Relaxed surfaces of ScRhTe (F-43m)

Miller indices refer to the conventional cell with roughly a = 6.3 Å. A slab's termination, or an adsorbate's site, needn't be the most stable one. Unless it was free, the lattice is the bulk crystal's, which may come from another functional.

A (110) slab (4 Rh, 4 Sc and 4 Te atoms), relaxed in RPBE:
12
Lattice="4.4978 0 0 0 6.3608 0 0 0 21.6467" pbc="T T F"
Te 0 3.257 7.281
Sc 0 0.063 7.616
Rh 2.249 1.549 7.673
Sc 2.249 3.14 9.636
Rh 0 4.781 9.712
Te 2.249 6.291 9.743
Rh 2.249 1.601 11.935
Te 0 3.111 11.904
Sc 0 6.321 12.011
Sc 2.249 3.244 14.03
Rh 0 4.73 13.973
Te 2.249 0.077 14.366

A (110) slab with H added as an adsorbate (1 H, 8 Rh, 8 Sc and 8 Te atoms), relaxed in RPBE with the first 12 atoms held:
25
Lattice="4.4978 6.3608 0 -4.4978 6.3608 0 0 0 21.6467" pbc="T T F"
Te 0 3.257 6.031
Te 0 9.618 6.031
Sc 0 0.063 6.366
Sc 0 6.424 6.366
Rh -2.249 7.91 6.423
Rh 2.249 7.91 6.423
Sc -2.249 9.501 8.386
Sc 2.249 9.501 8.386
Rh 0 4.781 8.462
Te -2.249 6.291 8.493
Te 2.249 6.291 8.493
Rh 0 11.142 8.462
Te -0.008 9.49 10.631
Te 0.006 3.1 10.671
Rh -2.241 7.942 10.685
Rh 2.241 7.953 10.677
Sc 0.001 6.308 10.772
Sc -0.002 12.681 10.762
Rh 0.016 4.708 12.729
Sc 2.233 9.539 12.833
Sc -2.227 9.522 12.869
Rh -0.088 10.981 12.885
Te 2.285 6.385 13.035
Te -2.271 6.377 13.066
H 0.402 9.654 13.881

A (110) slab with H added as an adsorbate (1 H, 8 Rh, 8 Sc and 8 Te atoms), relaxed in RPBE with the first 12 atoms held:
25
Lattice="4.4978 6.3608 0 -4.4978 6.3608 0 0 0 21.6467" pbc="T T F"
Te 0 3.257 6.031
Te 0 9.618 6.031
Sc 0 0.063 6.366
Sc 0 6.424 6.366
Rh -2.249 7.91 6.423
Rh 2.249 7.91 6.423
Sc -2.249 9.501 8.386
Sc 2.249 9.501 8.386
Rh 0 4.781 8.462
Te -2.249 6.291 8.493
Te 2.249 6.291 8.493
Rh 0 11.142 8.462
Te 0 9.488 10.618
Te 0 3.097 10.684
Rh -2.236 7.947 10.686
Rh 2.236 7.947 10.686
Sc 0 12.69 10.75
Sc 0 6.3 10.783
Rh 0 4.701 12.737
Sc -2.197 9.515 12.863
Sc 2.197 9.515 12.863
Rh 0 10.991 12.861
Te -2.282 6.368 13.051
Te 2.282 6.368 13.051
H 0 9.543 13.805
